Relaxed crystal structures

CdAl2Sb2Te (P3m1), relaxed in r2SCAN+rVV10:
{"group": "P3m1", "cell": {"a": 4.408, "c": 10.971}, "sites": [["Cd", "1a", 0, 0, 0], ["Sb", "1a", 0, 0, 0.2515], ["Al", "1b", "1/3", "2/3", 0.3282], ["Sb", "1b", "1/3", "2/3", 0.5731], ["Al", "1c", "2/3", "1/3", 0.6495], ["Te", "1c", "2/3", "1/3", 0.89]]}

Cd2AlSbTe2 (P3m1), relaxed in r2SCAN+rVV10:
{"group": "P3m1", "cell": {"a": 4.489, "c": 11.196}, "sites": [["Cd", "1a", 0, 0, 0], ["Sb", "1a", 0, 0, 0.2493], ["Al", "1b", "1/3", "2/3", 0.3182], ["Te", "1b", "1/3", "2/3", 0.5569], ["Cd", "1c", "2/3", "1/3", 0.6536], ["Te", "1c", "2/3", "1/3", 0.9008]]}
